Relaxed structures from a DFT study of an adlayer of SiCl on Si/Ti-terminated C54-TiSi2(131) (axes a < b < c)

They can include metastable forms and reference structures, such as a clean host or a free molecule. Learned potentials proposed many of the starting structures, and made any amorphous part.

A slab (ClSi49Ti24), relaxed in rev-vdW-DF2 with the first 36 atoms held:
74
Lattice="11.2998 0 0 -0.3276 9.7828 0 0 0 25" pbc="T T F"
Ti 2.534 0.134 6.02
Si -0.004 1.211 6
Si 8.731 2.317 6.04
Ti 6.192 3.394 6.02
Si 3.653 4.472 6
Si 1.088 5.578 6.04
Ti 9.849 6.655 6.02
Si 7.311 7.733 6
Si 4.746 8.839 6.04
Si 6.667 0.95 6.575
Si 4.103 2.057 6.615
Ti 1.564 3.134 6.596
Si 10.325 4.211 6.575
Si 7.76 5.317 6.615
Ti 5.221 6.395 6.596
Si 2.682 7.472 6.575
Si 0.117 8.578 6.615
Ti 8.879 9.656 6.596
Si 4.083 0.167 8.302
Si 1.518 1.274 8.342
Ti 10.279 2.351 8.322
Si 7.74 3.428 8.302
Si 5.175 4.535 8.342
Ti 2.636 5.612 8.322
Si 0.098 6.689 8.302
Si 8.832 7.796 8.342
Ti 6.294 8.873 8.322
Si 8.189 1.013 8.918
Ti 5.651 2.09 8.898
Si 3.112 3.168 8.878
Si 0.547 4.274 8.918
Ti 9.308 5.351 8.898
Si 6.769 6.428 8.878
Si 4.204 7.535 8.918
Ti 1.666 8.612 8.898
Si 10.427 9.69 8.878
Si 5.647 0.222 10.606
Si 0.491 2.395 10.591
Si 4.169 5.657 10.618
Si 7.847 8.888 10.599
Ti 3.043 1.346 10.748
Si 9.244 3.53 10.69
Ti 6.705 4.595 10.677
Si 1.613 6.792 10.694
Ti 10.364 7.849 10.672
Ti 9.718 1.044 11.218
Si 7.228 2.147 11.167
Ti 2.084 4.305 11.225
Si 10.879 5.415 11.178
Ti 5.745 7.559 11.228
Si 3.247 8.676 11.191
Si 0.934 0.002 11.293
Si 4.617 3.275 11.305
Si 8.271 6.513 11.285
Ti 7.183 0.244 12.846
Si 4.823 1.138 12.877
Ti 10.767 3.551 12.874
Ti 3.141 6.84 12.906
Si 0.692 7.827 12.949
Si 9.31 8.96 12.945
Si 1.801 2.451 12.951
Si 8.322 4.538 12.957
Si 5.674 5.725 12.998
Ti 2.564 0.065 13.426
Ti 6.176 3.228 13.424
Si 11.172 1.068 13.539
Si 8.699 2.139 13.515
Si 3.616 4.443 13.486
Si 1.053 5.404 13.495
Ti 9.865 6.514 13.466
Si 7.278 7.565 13.513
Si 4.818 8.595 13.611
Si 3.676 2.329 14.558
Cl 3.866 2.269 16.643

A slab (ClSi49Ti24), relaxed in rev-vdW-DF2 with the first 36 atoms held:
74
Lattice="11.2998 0 0 -0.3276 9.7828 0 0 0 25" pbc="T T F"
Ti 2.534 0.134 6.02
Si -0.004 1.211 6
Si 8.731 2.317 6.04
Ti 6.192 3.394 6.02
Si 3.653 4.472 6
Si 1.088 5.578 6.04
Ti 9.849 6.655 6.02
Si 7.311 7.733 6
Si 4.746 8.839 6.04
Si 6.667 0.95 6.575
Si 4.103 2.057 6.615
Ti 1.564 3.134 6.596
Si 10.325 4.211 6.575
Si 7.76 5.317 6.615
Ti 5.221 6.395 6.596
Si 2.682 7.472 6.575
Si 0.117 8.578 6.615
Ti 8.879 9.656 6.596
Si 4.083 0.167 8.302
Si 1.518 1.274 8.342
Ti 10.279 2.351 8.322
Si 7.74 3.428 8.302
Si 5.175 4.535 8.342
Ti 2.636 5.612 8.322
Si 0.098 6.689 8.302
Si 8.832 7.796 8.342
Ti 6.294 8.873 8.322
Si 8.189 1.013 8.918
Ti 5.651 2.09 8.898
Si 3.112 3.168 8.878
Si 0.547 4.274 8.918
Ti 9.308 5.351 8.898
Si 6.769 6.428 8.878
Si 4.204 7.535 8.918
Ti 1.666 8.612 8.898
Si 10.427 9.69 8.878
Si 5.623 0.227 10.627
Si 0.5 2.393 10.617
Si 4.171 5.643 10.626
Si 7.846 8.894 10.614
Ti 3.043 1.325 10.682
Si 9.244 3.528 10.694
Ti 6.706 4.592 10.671
Si 1.623 6.782 10.681
Ti 10.363 7.85 10.665
Ti 9.717 1.042 11.201
Si 7.222 2.143 11.178
Ti 2.081 4.298 11.226
Si 10.886 5.414 11.186
Ti 5.756 7.55 11.191
Si 3.246 8.676 11.231
Si 0.941 0.004 11.297
Si 4.617 3.238 11.292
Si 8.272 6.512 11.28
Si 0.662 7.814 12.84
Ti 7.162 0.255 12.852
Si 4.724 1.203 12.89
Ti 10.78 3.552 12.891
Si 8.316 4.542 12.928
Ti 3.14 6.825 12.934
Si 1.953 2.475 13.034
Si 5.657 5.745 13.011
Si 9.335 8.982 12.984
Si 11.172 1.088 13.483
Si 8.715 2.123 13.521
Ti 6.155 3.216 13.481
Si 3.635 4.373 13.466
Si 1.069 5.389 13.526
Ti 9.862 6.517 13.467
Si 7.289 7.565 13.482
Si 4.857 8.576 13.545
Ti 2.546 0.026 13.641
Si 3.844 2.388 14.822
Cl 1.943 9.029 15.756

A slab (Cl4Si52Ti24), relaxed in rev-vdW-DF2 with the first 36 atoms held:
80
Lattice="11.2998 0 0 -0.3276 9.7828 0 0 0 25" pbc="T T F"
Ti 2.534 0.134 6.02
Si -0.004 1.211 6
Si 8.731 2.317 6.04
Ti 6.192 3.394 6.02
Si 3.653 4.472 6
Si 1.088 5.578 6.04
Ti 9.849 6.655 6.02
Si 7.311 7.733 6
Si 4.746 8.839 6.04
Si 6.667 0.95 6.575
Si 4.103 2.057 6.615
Ti 1.564 3.134 6.596
Si 10.325 4.211 6.575
Si 7.76 5.317 6.615
Ti 5.221 6.395 6.596
Si 2.682 7.472 6.575
Si 0.117 8.578 6.615
Ti 8.879 9.656 6.596
Si 4.083 0.167 8.302
Si 1.518 1.274 8.342
Ti 10.279 2.351 8.322
Si 7.74 3.428 8.302
Si 5.175 4.535 8.342
Ti 2.636 5.612 8.322
Si 0.098 6.689 8.302
Si 8.832 7.796 8.342
Ti 6.294 8.873 8.322
Si 8.189 1.013 8.918
Ti 5.651 2.09 8.898
Si 3.112 3.168 8.878
Si 0.547 4.274 8.918
Ti 9.308 5.351 8.898
Si 6.769 6.428 8.878
Si 4.204 7.535 8.918
Ti 1.666 8.612 8.898
Si 10.427 9.69 8.878
Si 5.617 0.226 10.64
Si 0.507 2.39 10.577
Si 9.274 3.487 10.628
Si 4.144 5.634 10.608
Si 1.637 6.735 10.61
Ti 10.349 7.853 10.632
Si 7.824 8.898 10.577
Ti 3.063 1.303 10.657
Ti 6.7 4.609 10.75
Si 0.939 0.024 11.242
Ti 9.726 1.033 11.238
Si 7.221 2.15 11.199
Si 10.846 5.412 11.182
Si 3.228 8.662 11.205
Si 4.593 3.238 11.31
Ti 2.053 4.303 11.328
Si 8.28 6.521 11.304
Ti 5.743 7.546 11.25
Si 0.674 7.767 12.6
Ti 7.132 0.268 12.867
Si 4.715 1.223 12.892
Si 1.878 2.341 12.88
Ti 10.813 3.516 12.87
Si 8.46 4.426 12.925
Ti 3.086 6.822 12.942
Si 9.216 8.945 12.945
Si 5.454 5.69 13.019
Si 11.174 1.1 13.529
Si 3.509 4.287 13.54
Ti 9.883 6.562 13.5
Si 7.203 7.676 13.524
Si 8.739 2.077 13.596
Ti 6.17 3.28 13.556
Si 4.74 8.643 13.557
Ti 2.181 9.735 13.566
Si 0.963 5.45 13.685
Si 7.334 5.591 14.627
Si 3.634 2.24 14.813
Si 10.979 8.803 14.796
Si 1.608 7.414 15.073
Cl 5.694 2.804 15.902
Cl 7.852 5.684 16.635
Cl 10.136 9.252 16.672
Cl 2.141 7.053 17.06

A slab (Cl4Si52Ti24), relaxed in rev-vdW-DF2 with the first 36 atoms held:
80
Lattice="11.2998 0 0 -0.3276 9.7828 0 0 0 25" pbc="T T F"
Ti 2.534 0.134 6.02
Si -0.004 1.211 6
Si 8.731 2.317 6.04
Ti 6.192 3.394 6.02
Si 3.653 4.472 6
Si 1.088 5.578 6.04
Ti 9.849 6.655 6.02
Si 7.311 7.733 6
Si 4.746 8.839 6.04
Si 6.667 0.95 6.575
Si 4.103 2.057 6.615
Ti 1.564 3.134 6.596
Si 10.325 4.211 6.575
Si 7.76 5.317 6.615
Ti 5.221 6.395 6.596
Si 2.682 7.472 6.575
Si 0.117 8.578 6.615
Ti 8.879 9.656 6.596
Si 4.083 0.167 8.302
Si 1.518 1.274 8.342
Ti 10.279 2.351 8.322
Si 7.74 3.428 8.302
Si 5.175 4.535 8.342
Ti 2.636 5.612 8.322
Si 0.098 6.689 8.302
Si 8.832 7.796 8.342
Ti 6.294 8.873 8.322
Si 8.189 1.013 8.918
Ti 5.651 2.09 8.898
Si 3.112 3.168 8.878
Si 0.547 4.274 8.918
Ti 9.308 5.351 8.898
Si 6.769 6.428 8.878
Si 4.204 7.535 8.918
Ti 1.666 8.612 8.898
Si 10.427 9.69 8.878
Si 5.621 0.238 10.636
Si 0.495 2.391 10.585
Si 9.264 3.477 10.631
Si 4.149 5.636 10.589
Si 1.643 6.736 10.606
Ti 10.337 7.847 10.635
Si 7.826 8.895 10.585
Ti 3.049 1.332 10.742
Ti 6.72 4.585 10.659
Si 0.924 0.013 11.246
Si 7.208 2.156 11.216
Si 10.857 5.407 11.187
Ti 5.743 7.571 11.232
Si 3.228 8.667 11.184
Ti 9.713 1.02 11.27
Si 4.616 3.269 11.343
Ti 2.056 4.297 11.31
Si 8.266 6.505 11.283
Si 0.65 7.752 12.596
Ti 7.156 0.249 12.87
Si 4.789 1.161 12.945
Ti 10.79 3.523 12.875
Si 8.408 4.497 12.857
Si 5.529 5.696 12.857
Ti 3.089 6.832 12.933
Si 1.836 2.394 12.995
Si 9.199 8.898 12.988
Si 11.163 1.094 13.505
Ti 6.18 3.334 13.533
Si 3.591 4.387 13.508
Ti 2.171 9.711 13.486
Si 8.682 2.145 13.599
Ti 9.877 6.529 13.623
Si 7.138 7.591 13.561
Si 4.753 8.616 13.584
Si 0.996 5.409 13.664
Si 3.625 2.301 14.665
Si 7.295 5.482 14.751
Si -0.284 8.857 14.813
Si 1.594 7.419 15.026
Cl 9.192 5.965 15.957
Cl 3.709 2.258 16.737
Cl 10.27 9.383 16.706
Cl 2.083 6.994 17.015

A slab (Cl4Si52Ti24), relaxed in rev-vdW-DF2 with the first 36 atoms held:
80
Lattice="11.2998 0 0 -0.3276 9.7828 0 0 0 25" pbc="T T F"
Ti 2.534 0.134 6.02
Si -0.004 1.211 6
Si 8.731 2.317 6.04
Ti 6.192 3.394 6.02
Si 3.653 4.472 6
Si 1.088 5.578 6.04
Ti 9.849 6.655 6.02
Si 7.311 7.733 6
Si 4.746 8.839 6.04
Si 6.667 0.95 6.575
Si 4.103 2.057 6.615
Ti 1.564 3.134 6.596
Si 10.325 4.211 6.575
Si 7.76 5.317 6.615
Ti 5.221 6.395 6.596
Si 2.682 7.472 6.575
Si 0.117 8.578 6.615
Ti 8.879 9.656 6.596
Si 4.083 0.167 8.302
Si 1.518 1.274 8.342
Ti 10.279 2.351 8.322
Si 7.74 3.428 8.302
Si 5.175 4.535 8.342
Ti 2.636 5.612 8.322
Si 0.098 6.689 8.302
Si 8.832 7.796 8.342
Ti 6.294 8.873 8.322
Si 8.189 1.013 8.918
Ti 5.651 2.09 8.898
Si 3.112 3.168 8.878
Si 0.547 4.274 8.918
Ti 9.308 5.351 8.898
Si 6.769 6.428 8.878
Si 4.204 7.535 8.918
Ti 1.666 8.612 8.898
Si 10.427 9.69 8.878
Si 5.61 0.218 10.612
Si 0.495 2.389 10.582
Si 4.198 5.647 10.609
Si 1.643 6.734 10.605
Ti 10.379 7.824 10.642
Si 7.816 8.877 10.565
Ti 3.041 1.345 10.722
Si 9.239 3.528 10.705
Ti 6.715 4.592 10.677
Ti 9.715 1.039 11.235
Si 7.186 2.141 11.168
Ti 2.084 4.297 11.247
Si 10.891 5.406 11.208
Si 8.306 6.483 11.236
Si 3.203 8.663 11.157
Si 4.612 3.273 11.315
Ti 5.739 7.566 11.344
Si 0.602 9.779 11.274
Ti 7.102 0.241 12.848
Ti 3.164 6.787 12.849
Si 0.765 7.758 12.813
Si 9.144 8.867 12.782
Si 4.715 1.192 12.86
Ti 10.777 3.555 12.881
Si 1.815 2.437 12.991
Si 8.312 4.586 13.001
Si 5.677 5.685 13.045
Si 8.698 2.148 13.394
Ti 2.489 0.017 13.502
Si 11.155 1.052 13.47
Si 3.607 4.425 13.509
Ti 9.919 6.578 13.522
Ti 6.177 3.188 13.566
Si 1.089 5.389 13.57
Si 4.619 8.694 13.596
Si 7.394 7.396 13.71
Si 3.581 2.361 14.646
Si 10.965 8.783 14.713
Si 6.403 8.925 15.204
Si 8.102 1.13 15.443
Cl 6.648 2.95 15.925
Cl 1.606 9.223 15.855
Cl 3.377 2.456 16.706
Cl 5.7 8.5 17.119

A slab (Cl4Si52Ti24), relaxed in rev-vdW-DF2 with the first 36 atoms held:
80
Lattice="11.2998 0 0 -0.3276 9.7828 0 0 0 25" pbc="T T F"
Ti 2.534 0.134 6.02
Si -0.004 1.211 6
Si 8.731 2.317 6.04
Ti 6.192 3.394 6.02
Si 3.653 4.472 6
Si 1.088 5.578 6.04
Ti 9.849 6.655 6.02
Si 7.311 7.733 6
Si 4.746 8.839 6.04
Si 6.667 0.95 6.575
Si 4.103 2.057 6.615
Ti 1.564 3.134 6.596
Si 10.325 4.211 6.575
Si 7.76 5.317 6.615
Ti 5.221 6.395 6.596
Si 2.682 7.472 6.575
Si 0.117 8.578 6.615
Ti 8.879 9.656 6.596
Si 4.083 0.167 8.302
Si 1.518 1.274 8.342
Ti 10.279 2.351 8.322
Si 7.74 3.428 8.302
Si 5.175 4.535 8.342
Ti 2.636 5.612 8.322
Si 0.098 6.689 8.302
Si 8.832 7.796 8.342
Ti 6.294 8.873 8.322
Si 8.189 1.013 8.918
Ti 5.651 2.09 8.898
Si 3.112 3.168 8.878
Si 0.547 4.274 8.918
Ti 9.308 5.351 8.898
Si 6.769 6.428 8.878
Si 4.204 7.535 8.918
Ti 1.666 8.612 8.898
Si 10.427 9.69 8.878
Si 5.621 0.219 10.628
Si 0.507 2.373 10.582
Si 9.278 3.505 10.638
Si 4.171 5.629 10.576
Si 1.653 6.738 10.59
Ti 10.368 7.847 10.647
Si 7.83 8.889 10.58
Ti 3.055 1.309 10.661
Ti 6.71 4.602 10.733
Ti 9.707 1.049 11.228
Si 7.223 2.147 11.19
Si 10.887 5.42 11.188
Si 3.218 8.679 11.219
Si 4.603 3.236 11.289
Ti 2.074 4.3 11.256
Si 8.28 6.523 11.342
Ti 5.735 7.551 11.275
Si 0.611 9.777 11.278
Si 0.75 7.723 12.732
Ti 7.144 0.268 12.867
Si 4.724 1.223 12.853
Si 1.838 2.405 12.859
Ti 10.799 3.545 12.859
Si 8.452 4.446 12.944
Ti 3.154 6.773 12.868
Si 9.295 8.979 12.922
Si 5.492 5.65 12.99
Ti 6.165 3.261 13.541
Si 3.485 4.315 13.527
Ti 9.866 6.591 13.544
Si 7.275 7.67 13.495
Ti 2.492 0.069 13.589
Si 11.092 1.178 13.569
Si 8.696 2.111 13.593
Si 1.032 5.42 13.574
Si 4.767 8.668 13.625
Si -0.009 8.879 14.636
Si 3.642 2.237 14.746
Si 7.306 5.606 14.654
Si 2.965 7.9 15.068
Cl 5.587 2.736 15.9
Cl 10.294 7.465 15.998
Cl 7.354 5.665 16.724
Cl 3.378 7.642 17.087

A slab (Cl6Si54Ti24), relaxed in rev-vdW-DF2 with the first 36 atoms held:
84
Lattice="11.2998 0 0 -0.3276 9.7828 0 0 0 25" pbc="T T F"
Ti 2.534 0.134 6.02
Si -0.004 1.211 6
Si 8.731 2.317 6.04
Ti 6.192 3.394 6.02
Si 3.653 4.472 6
Si 1.088 5.578 6.04
Ti 9.849 6.655 6.02
Si 7.311 7.733 6
Si 4.746 8.839 6.04
Si 6.667 0.95 6.575
Si 4.103 2.057 6.615
Ti 1.564 3.134 6.596
Si 10.325 4.211 6.575
Si 7.76 5.317 6.615
Ti 5.221 6.395 6.596
Si 2.682 7.472 6.575
Si 0.117 8.578 6.615
Ti 8.879 9.656 6.596
Si 4.083 0.167 8.302
Si 1.518 1.274 8.342
Ti 10.279 2.351 8.322
Si 7.74 3.428 8.302
Si 5.175 4.535 8.342
Ti 2.636 5.612 8.322
Si 0.098 6.689 8.302
Si 8.832 7.796 8.342
Ti 6.294 8.873 8.322
Si 8.189 1.013 8.918
Ti 5.651 2.09 8.898
Si 3.112 3.168 8.878
Si 0.547 4.274 8.918
Ti 9.308 5.351 8.898
Si 6.769 6.428 8.878
Si 4.204 7.535 8.918
Ti 1.666 8.612 8.898
Si 10.427 9.69 8.878
Si 5.619 0.209 10.625
Si 0.5 2.396 10.605
Si 9.264 3.471 10.593
Ti 6.683 4.583 10.627
Si 4.166 5.638 10.59
Si 1.633 6.757 10.622
Si 7.829 8.914 10.587
Ti 3.053 1.329 10.69
Ti 10.365 7.847 10.699
Si 10.824 5.396 11.149
Si 7.195 2.144 11.186
Si 4.628 3.224 11.238
Si 8.239 6.535 11.239
Si 3.21 8.678 11.233
Si 0.932 0.014 11.315
Ti 9.697 1.052 11.319
Ti 2.071 4.34 11.338
Ti 5.744 7.545 11.264
Si 8.288 4.478 12.598
Si 4.772 1.191 12.825
Si 0.735 7.706 12.805
Ti 7.169 0.258 12.875
Si 1.831 2.473 12.95
Ti 10.712 3.558 12.89
Si 5.627 5.638 12.939
Ti 3.191 6.79 12.93
Si 9.279 8.951 13.021
Ti 2.479 0.06 13.544
Si 11.199 1.155 13.545
Si 3.635 4.276 13.546
Ti 9.779 6.462 13.464
Si 7.3 7.599 13.459
Ti 6.185 3.255 13.609
Si 4.84 8.652 13.596
Si 8.62 2.181 13.673
Si 0.896 5.441 13.653
Si 3.693 2.114 14.71
Si -0.114 8.91 14.719
Si 7.409 5.567 14.794
Si 9.31 4.17 15.036
Si 2.578 5.695 15.219
Si 3.036 8.206 15.224
Cl 5.455 2.631 15.991
Cl 6.599 6.103 16.657
Cl 10.661 8.583 16.708
Cl 9.95 3.839 16.998
Cl 3.807 8.412 17.145
Cl 2.628 5.094 17.187

A slab (Cl6Si54Ti24), relaxed in rev-vdW-DF2 with the first 36 atoms held:
84
Lattice="11.2998 0 0 -0.3276 9.7828 0 0 0 25" pbc="T T F"
Ti 2.534 0.134 6.02
Si -0.004 1.211 6
Si 8.731 2.317 6.04
Ti 6.192 3.394 6.02
Si 3.653 4.472 6
Si 1.088 5.578 6.04
Ti 9.849 6.655 6.02
Si 7.311 7.733 6
Si 4.746 8.839 6.04
Si 6.667 0.95 6.575
Si 4.103 2.057 6.615
Ti 1.564 3.134 6.596
Si 10.325 4.211 6.575
Si 7.76 5.317 6.615
Ti 5.221 6.395 6.596
Si 2.682 7.472 6.575
Si 0.117 8.578 6.615
Ti 8.879 9.656 6.596
Si 4.083 0.167 8.302
Si 1.518 1.274 8.342
Ti 10.279 2.351 8.322
Si 7.74 3.428 8.302
Si 5.175 4.535 8.342
Ti 2.636 5.612 8.322
Si 0.098 6.689 8.302
Si 8.832 7.796 8.342
Ti 6.294 8.873 8.322
Si 8.189 1.013 8.918
Ti 5.651 2.09 8.898
Si 3.112 3.168 8.878
Si 0.547 4.274 8.918
Ti 9.308 5.351 8.898
Si 6.769 6.428 8.878
Si 4.204 7.535 8.918
Ti 1.666 8.612 8.898
Si 10.427 9.69 8.878
Si 5.614 0.21 10.627
Si 0.499 2.398 10.621
Si 9.263 3.477 10.598
Ti 6.686 4.587 10.63
Si 4.17 5.641 10.587
Si 1.632 6.75 10.609
Si 7.828 8.908 10.579
Ti 3.043 1.326 10.703
Ti 10.365 7.838 10.658
Si 7.196 2.143 11.181
Si 4.629 3.219 11.233
Si 10.826 5.397 11.161
Si 3.209 8.67 11.246
Ti 9.689 1.051 11.297
Ti 2.081 4.341 11.327
Si 8.243 6.544 11.253
Ti 5.749 7.548 11.264
Si 0.6 9.777 11.286
Si 8.293 4.483 12.594
Si 4.761 1.182 12.828
Si 0.703 7.725 12.765
Ti 7.166 0.254 12.87
Ti 10.703 3.568 12.911
Si 5.621 5.639 12.932
Si 1.827 2.499 12.977
Ti 3.173 6.79 12.955
Si 9.296 8.96 12.985
Si 11.179 1.159 13.487
Si 3.65 4.252 13.535
Si 7.317 7.593 13.463
Ti 2.447 0.064 13.585
Ti 6.191 3.259 13.603
Si 0.927 5.431 13.591
Ti 9.786 6.476 13.588
Si 4.886 8.627 13.601
Si 8.612 2.168 13.666
Si 3.682 2.1 14.725
Si -0.068 8.917 14.676
Si 7.354 5.544 14.795
Si 9.248 4.128 15.043
Si 2.595 5.649 15.191
Si 3.135 8.197 15.203
Cl 5.459 2.628 15.99
Cl 10.401 7.38 16.027
Cl 6.587 6.098 16.669
Cl 9.86 3.836 17.023
Cl 2.555 5.13 17.181
Cl 3.803 8.38 17.16

A slab (Cl6Si54Ti24), relaxed in rev-vdW-DF2 with the first 36 atoms held:
84
Lattice="11.2998 0 0 -0.3276 9.7828 0 0 0 25" pbc="T T F"
Ti 2.534 0.134 6.02
Si -0.004 1.211 6
Si 8.731 2.317 6.04
Ti 6.192 3.394 6.02
Si 3.653 4.472 6
Si 1.088 5.578 6.04
Ti 9.849 6.655 6.02
Si 7.311 7.733 6
Si 4.746 8.839 6.04
Si 6.667 0.95 6.575
Si 4.103 2.057 6.615
Ti 1.564 3.134 6.596
Si 10.325 4.211 6.575
Si 7.76 5.317 6.615
Ti 5.221 6.395 6.596
Si 2.682 7.472 6.575
Si 0.117 8.578 6.615
Ti 8.879 9.656 6.596
Si 4.083 0.167 8.302
Si 1.518 1.274 8.342
Ti 10.279 2.351 8.322
Si 7.74 3.428 8.302
Si 5.175 4.535 8.342
Ti 2.636 5.612 8.322
Si 0.098 6.689 8.302
Si 8.832 7.796 8.342
Ti 6.294 8.873 8.322
Si 8.189 1.013 8.918
Ti 5.651 2.09 8.898
Si 3.112 3.168 8.878
Si 0.547 4.274 8.918
Ti 9.308 5.351 8.898
Si 6.769 6.428 8.878
Si 4.204 7.535 8.918
Ti 1.666 8.612 8.898
Si 10.427 9.69 8.878
Si 5.643 0.211 10.594
Si 0.522 2.396 10.612
Si 9.267 3.494 10.625
Si 4.157 5.644 10.584
Si 1.639 6.736 10.6
Ti 10.372 7.84 10.65
Si 7.842 8.89 10.567
Ti 3.031 1.329 10.693
Ti 6.703 4.591 10.71
Ti 9.713 1.059 11.244
Si 7.215 2.151 11.182
Si 4.604 3.239 11.223
Si 10.828 5.398 11.156
Ti 5.745 7.558 11.241
Si 3.22 8.662 11.198
Si 8.265 6.519 11.335
Si 0.606 9.774 11.281
Ti 2.068 4.326 11.365
Si 4.743 1.176 12.716
Si 0.732 7.728 12.744
Ti 7.167 0.263 12.848
Ti 10.799 3.53 12.868
Si 8.447 4.446 12.917
Si 5.556 5.691 12.918
Ti 3.16 6.814 12.948
Si 9.304 8.978 12.913
Si 1.943 2.456 13.064
Ti 2.506 0.022 13.521
Si 11.19 1.151 13.494
Ti 6.132 3.283 13.453
Ti 9.807 6.592 13.539
Si 7.29 7.627 13.465
Si 8.752 2.126 13.625
Si 3.644 4.318 13.615
Si 0.878 5.468 13.61
Si 4.813 8.7 13.55
Si -0.054 8.885 14.637
Si 7.285 5.525 14.672
Si 3.914 2.188 14.754
Si 6.883 1.536 15.066
Si 2.536 5.738 15.215
Si 3.147 8.229 15.225
Cl 10.26 7.48 16.011
Cl 7.257 5.661 16.741
Cl 3.615 2.211 16.816
Cl 7.385 1.038 17.016
Cl 4.13 8.285 17.064
Cl 2.26 5.39 17.221

A slab (Cl6Si54Ti24), relaxed in rev-vdW-DF2 with the first 36 atoms held:
84
Lattice="11.2998 0 0 -0.3276 9.7828 0 0 0 25" pbc="T T F"
Ti 2.534 0.134 6.02
Si -0.004 1.211 6
Si 8.731 2.317 6.04
Ti 6.192 3.394 6.02
Si 3.653 4.472 6
Si 1.088 5.578 6.04
Ti 9.849 6.655 6.02
Si 7.311 7.733 6
Si 4.746 8.839 6.04
Si 6.667 0.95 6.575
Si 4.103 2.057 6.615
Ti 1.564 3.134 6.596
Si 10.325 4.211 6.575
Si 7.76 5.317 6.615
Ti 5.221 6.395 6.596
Si 2.682 7.472 6.575
Si 0.117 8.578 6.615
Ti 8.879 9.656 6.596
Si 4.083 0.167 8.302
Si 1.518 1.274 8.342
Ti 10.279 2.351 8.322
Si 7.74 3.428 8.302
Si 5.175 4.535 8.342
Ti 2.636 5.612 8.322
Si 0.098 6.689 8.302
Si 8.832 7.796 8.342
Ti 6.294 8.873 8.322
Si 8.189 1.013 8.918
Ti 5.651 2.09 8.898
Si 3.112 3.168 8.878
Si 0.547 4.274 8.918
Ti 9.308 5.351 8.898
Si 6.769 6.428 8.878
Si 4.204 7.535 8.918
Ti 1.666 8.612 8.898
Si 10.427 9.69 8.878
Si 5.636 0.213 10.598
Si 0.526 2.391 10.606
Si 9.266 3.474 10.622
Ti 6.723 4.563 10.64
Si 4.156 5.637 10.574
Si 1.63 6.747 10.625
Si 7.841 8.885 10.579
Ti 3.045 1.341 10.683
Ti 10.369 7.85 10.703
Si 7.212 2.153 11.213
Si 4.618 3.259 11.235
Si 10.83 5.386 11.154
Si 3.221 8.67 11.181
Si 0.949 0.002 11.293
Ti 9.721 1.036 11.281
Si 8.257 6.497 11.289
Ti 5.738 7.558 11.255
Ti 2.065 4.325 11.363
Si 4.743 1.217 12.713
Si 5.572 5.643 12.8
Si 0.756 7.71 12.812
Ti 7.15 0.238 12.852
Ti 10.779 3.511 12.859
Si 8.378 4.481 12.865
Ti 3.166 6.79 12.898
Si 9.221 8.938 13.011
Si 1.95 2.459 13.06
Ti 2.526 0.028 13.476
Si 11.23 1.135 13.514
Ti 9.795 6.538 13.549
Si 7.199 7.564 13.504
Si 4.726 8.723 13.509
Si 8.72 2.14 13.62
Ti 6.137 3.308 13.556
Si 3.64 4.336 13.64
Si 0.865 5.442 13.651
Si -0.184 8.883 14.704
Si 3.925 2.199 14.768
Si 7.317 5.507 14.766
Si 6.859 1.37 15.061
Si 2.518 5.792 15.24
Si 3.029 8.237 15.239
Cl 9.247 5.993 15.921
Cl 3.52 2.141 16.807
Cl 10.866 9.007 16.761
Cl 7.401 1.119 17.044
Cl 4.218 8.314 16.968
Cl 2.391 5.344 17.243

A slab (Cl8Si56Ti24), relaxed in rev-vdW-DF2 with the first 36 atoms held:
88
Lattice="11.2998 0 0 -0.3276 9.7828 0 0 0 25" pbc="T T F"
Ti 2.534 0.134 6.02
Si -0.004 1.211 6
Si 8.731 2.317 6.04
Ti 6.192 3.394 6.02
Si 3.653 4.472 6
Si 1.088 5.578 6.04
Ti 9.849 6.655 6.02
Si 7.311 7.733 6
Si 4.746 8.839 6.04
Si 6.667 0.95 6.575
Si 4.103 2.057 6.615
Ti 1.564 3.134 6.596
Si 10.325 4.211 6.575
Si 7.76 5.317 6.615
Ti 5.221 6.395 6.596
Si 2.682 7.472 6.575
Si 0.117 8.578 6.615
Ti 8.879 9.656 6.596
Si 4.083 0.167 8.302
Si 1.518 1.274 8.342
Ti 10.279 2.351 8.322
Si 7.74 3.428 8.302
Si 5.175 4.535 8.342
Ti 2.636 5.612 8.322
Si 0.098 6.689 8.302
Si 8.832 7.796 8.342
Ti 6.294 8.873 8.322
Si 8.189 1.013 8.918
Ti 5.651 2.09 8.898
Si 3.112 3.168 8.878
Si 0.547 4.274 8.918
Ti 9.308 5.351 8.898
Si 6.769 6.428 8.878
Si 4.204 7.535 8.918
Ti 1.666 8.612 8.898
Si 10.427 9.69 8.878
Si 5.603 0.207 10.64
Si 0.521 2.409 10.603
Si 9.271 3.466 10.586
Si 4.17 5.628 10.59
Si 1.65 6.738 10.615
Si 7.816 8.934 10.598
Ti 3.057 1.347 10.734
Ti 6.699 4.585 10.652
Ti 10.366 7.866 10.685
Si 7.159 2.111 11.144
Si 0.959 -0.001 11.248
Si 10.827 5.408 11.152
Si 8.236 6.559 11.197
Ti 5.738 7.55 11.234
Si 3.212 8.668 11.204
Ti 9.733 1.044 11.274
Si 4.626 3.248 11.276
Ti 2.066 4.338 11.376
Si 8.375 4.574 12.656
Si 0.763 7.696 12.759
Si 4.784 1.209 12.892
Ti 10.758 3.552 12.914
Si 5.616 5.688 12.929
Ti 3.17 6.764 12.908
Ti 7.141 0.24 13.021
Si 1.866 2.464 13.011
Si 9.271 8.986 12.977
Si 8.611 2.275 13.218
Ti 9.777 6.574 13.402
Si 7.299 7.54 13.38
Ti 2.466 0.035 13.463
Ti 6.217 3.32 13.498
Si 4.693 8.656 13.504
Si 11.216 1.123 13.566
Si 3.667 4.31 13.626
Si 0.825 5.476 13.778
Si 3.626 2.118 14.739
Si -0.121 8.803 14.696
Si 7.502 5.518 14.761
Si 2.975 8.253 15.23
Si 10.003 2.546 15.337
Si 9.971 4.948 15.291
Si 2.563 5.781 15.271
Si 7.606 2.236 15.423
Cl 7.346 0.051 15.655
Cl 6.708 6.022 16.646
Cl 10.78 8.612 16.716
Cl 3.99 2.19 16.772
Cl 11.181 2.093 17.001
Cl 3.926 8.442 17.075
Cl 2.705 5.269 17.25
Cl 10.467 5.33 17.279
